Relaxed structures: TiAl(101) on LaAlO3(11−20) (rhombohedral perovskite structure)

The metal film is strained to fit the substrate, and the learned potential PET-MAD placed it. DFT then relaxed the substrate's upper half and the film's two nearest planes, with the rest of the film rigid.

The substrate's slab alone (16 Al, 16 La and 48 O atoms), relaxed in r2SCAN+rVV10:
80
Lattice="-0.0136 5.3435 0 -15.1275 0 0 0 0 29.8367" pbc="T T F"
O -11.37 1.671 5.5
O -3.806 1.671 5.5
O -15.117 3.668 5.5
O -7.553 3.668 5.5
La -9.462 2.67 6.418
La -1.898 2.67 6.418
O -9.469 5.341 6.412
O -1.905 5.341 6.412
La -13.243 2.669 6.457
La -5.68 2.669 6.457
O -13.251 5.342 6.539
O -5.687 5.342 6.539
Al -11.328 0.216 6.594
Al -3.764 0.216 6.594
Al -7.596 5.124 6.594
Al -0.032 5.124 6.594
O -7.62 1.429 7.616
O -0.057 1.429 7.616
O -11.304 3.911 7.615
O -3.74 3.911 7.615
O -11.282 1.197 8.091
O -3.719 1.197 8.091
O -7.641 4.144 8.091
O -0.078 4.144 8.091
O -13.244 2.671 9.063
O -5.68 2.671 9.063
Al -15.122 2.665 9.187
Al -11.365 2.677 9.187
Al -7.558 2.665 9.187
Al -3.802 2.677 9.187
La -13.25 5.342 9.209
La -9.468 5.342 9.22
La -5.687 5.342 9.209
La -1.904 5.342 9.22
O -9.462 2.671 9.293
O -1.898 2.671 9.293
O -15.025 1.261 10.464
O -7.461 1.261 10.464
O -11.462 4.082 10.464
O -3.898 4.082 10.464
O -11.455 1.411 10.614
O -3.891 1.411 10.614
O -15.032 3.933 10.614
O -7.468 3.933 10.614
O -9.469 5.343 11.786
O -1.905 5.343 11.786
Al -11.359 0.005 11.891
Al -3.795 0.005 11.891
La -13.243 2.671 11.869
La -9.462 2.671 11.858
La -5.68 2.671 11.869
La -1.899 2.671 11.858
Al -15.129 5.337 11.891
Al -7.565 5.337 11.891
O -13.237 0 12.015
O -5.673 0 12.015
O -7.634 1.473 12.986
O -0.071 1.473 12.986
O -11.29 3.869 12.986
O -3.726 3.869 12.986
O -11.297 1.239 13.462
O -3.733 1.239 13.462
O -7.626 4.102 13.463
O -0.062 4.102 13.463
Al -7.589 2.452 14.483
Al -0.025 2.452 14.483
O -13.244 2.67 14.538
O -5.68 2.67 14.538
Al -11.335 2.888 14.483
Al -3.771 2.888 14.483
La -13.251 5.342 14.621
La -5.687 5.342 14.621
O -9.462 2.671 14.664
O -1.898 2.671 14.664
La -9.469 5.341 14.659
La -1.905 5.341 14.659
O -15.111 0.997 15.577
O -7.547 0.997 15.577
O -11.377 4.343 15.577
O -3.814 4.343 15.577

The strained film alone (24 Al and 24 Ti atoms), relaxed in r2SCAN+rVV10:
48
Lattice="-0.0136 5.3435 0 -15.1275 0 0 0 0 29.8367" pbc="T T F"
Al -10.485 1.667 17.625
Al -5.443 1.667 17.625
Al -0.4 1.667 17.625
Al -10.492 4.339 17.625
Al -5.449 4.339 17.625
Al -0.407 4.339 17.625
Ti -12.99 0.33 17.773
Ti -7.948 0.33 17.773
Ti -2.905 0.33 17.773
Ti -12.997 3.001 17.773
Ti -7.955 3.001 17.773
Ti -2.912 3.001 17.773
Al -12.049 1.67 20.034
Al -7.007 1.67 20.034
Al -1.964 1.67 20.034
Al -12.056 4.342 20.034
Al -7.014 4.342 20.034
Al -1.971 4.342 20.034
Ti -14.571 0.335 20.062
Ti -9.529 0.335 20.062
Ti -4.486 0.335 20.062
Ti -14.578 3.007 20.062
Ti -9.535 3.007 20.062
Ti -4.493 3.007 20.062
Ti -11.14 0.338 22.371
Ti -6.098 0.338 22.371
Ti -1.055 0.338 22.371
Al -13.665 1.674 22.371
Al -8.623 1.674 22.371
Al -3.58 1.674 22.371
Ti -11.147 3.01 22.371
Ti -6.105 3.01 22.371
Ti -1.062 3.01 22.371
Al -13.672 4.346 22.371
Al -8.629 4.346 22.371
Al -3.587 4.346 22.371
Ti -12.772 0.338 24.679
Ti -7.73 0.338 24.679
Ti -2.687 0.338 24.679
Al -10.254 1.674 24.679
Al -5.212 1.674 24.679
Al -0.169 1.674 24.679
Ti -12.779 3.01 24.679
Ti -7.737 3.01 24.679
Ti -2.694 3.01 24.679
Al -10.261 4.346 24.679
Al -5.219 4.346 24.679
Al -0.176 4.346 24.679
